Relaxed surfaces of BN (P-62c)

Miller indices refer to the conventional cell with roughly a = 9.0 Å, c = 6.8 Å. A slab's termination, or an adsorbate's site, needn't be the most stable one. Unless it was free, the lattice is the bulk crystal's, which may come from another functional.

A (0001) slab (52 B and 52 N atoms), relaxed in r2SCAN+D4:
104
Lattice="9.0067 0 0 -4.5034 7.8001 0 0 0 23.3766" pbc="T T F"
N 3.811 0.2 6.578
B 7.621 0.4 6.584
N 6.236 0.8 6.583
B 1.039 1 6.584
N -0.346 1.4 6.583
B 3.464 1.6 6.585
N 2.078 2 6.583
B 5.889 2.2 6.585
N 4.503 2.6 6.589
B -0.693 2.8 6.581
N 6.928 3.2 6.578
B 1.732 3.4 6.581
N 0.346 3.8 6.58
B 4.157 4 6.585
N 2.772 4.4 6.578
B -2.425 4.6 6.581
N 5.196 5 6.583
B 0 5.2 6.581
N -1.385 5.6 6.58
B 2.425 5.8 6.581
N 1.039 6.2 6.58
B 4.85 6.4 6.584
N 3.464 6.8 6.583
B -1.732 7 6.581
N -3.118 7.399 6.583
B 0.693 7.6 6.581
B 5.196 0.2 9.992
N 1.386 0.401 9.991
B 2.771 0.8 9.991
N 7.966 0.999 9.991
B 0.346 1.4 9.991
N 5.542 1.6 9.989
B 6.928 2 9.991
N 3.118 2.2 9.989
B 4.503 2.6 9.989
N 0.693 2.799 9.992
B 2.079 3.2 9.992
N -1.731 3.401 9.994
B -0.346 3.8 9.994
N 4.85 4 9.989
B 6.235 4.4 9.992
N 2.424 4.601 9.994
B 3.81 5 9.991
N 0 5.2 9.995
B 1.386 5.6 9.994
N -2.426 5.8 9.992
B -1.039 6.2 9.994
N 4.158 6.399 9.991
B -3.464 6.8 9.991
N 1.733 7.001 9.992
B 3.118 7.4 9.991
N -0.693 7.599 9.994
N 3.811 0.201 13.383
B 7.621 0.4 13.386
N 6.236 0.799 13.384
B 1.04 1 13.386
N -0.345 1.401 13.386
B 3.464 1.6 13.382
N 2.078 2 13.384
B 5.889 2.2 13.382
N 4.503 2.6 13.382
B -0.693 2.8 13.385
N 6.927 3.199 13.383
B 1.732 3.4 13.385
N 0.346 3.8 13.387
B 4.157 4 13.382
N 2.772 4.399 13.383
B -2.425 4.6 13.385
N 5.196 5.001 13.384
B 0 5.2 13.387
N -1.385 5.6 13.387
B 2.425 5.8 13.385
N 1.039 6.2 13.387
B 4.849 6.4 13.386
N 3.463 6.801 13.386
B -1.732 7 13.385
N -3.118 7.399 13.386
B 0.693 7.6 13.385
B 5.196 0.2 16.796
N 1.386 0.401 16.794
B 2.771 0.8 16.796
N 7.967 1 16.794
B 0.346 1.4 16.792
N 5.542 1.6 16.797
B 6.928 2 16.796
N 3.118 2.2 16.797
B 4.503 2.6 16.795
N 0.693 2.8 16.794
B 2.078 3.2 16.796
N -1.732 3.4 16.798
B -0.346 3.8 16.792
N 4.85 4 16.797
B 6.235 4.4 16.796
N 2.425 4.6 16.798
B 3.811 5 16.796
N 0 5.2 16.788
B 1.386 5.6 16.792
N -2.425 5.8 16.794
B -1.039 6.2 16.792
N 4.157 6.4 16.794
B -3.464 6.8 16.792
N 1.732 7 16.794
B 3.118 7.4 16.792
N -0.693 7.6 16.798
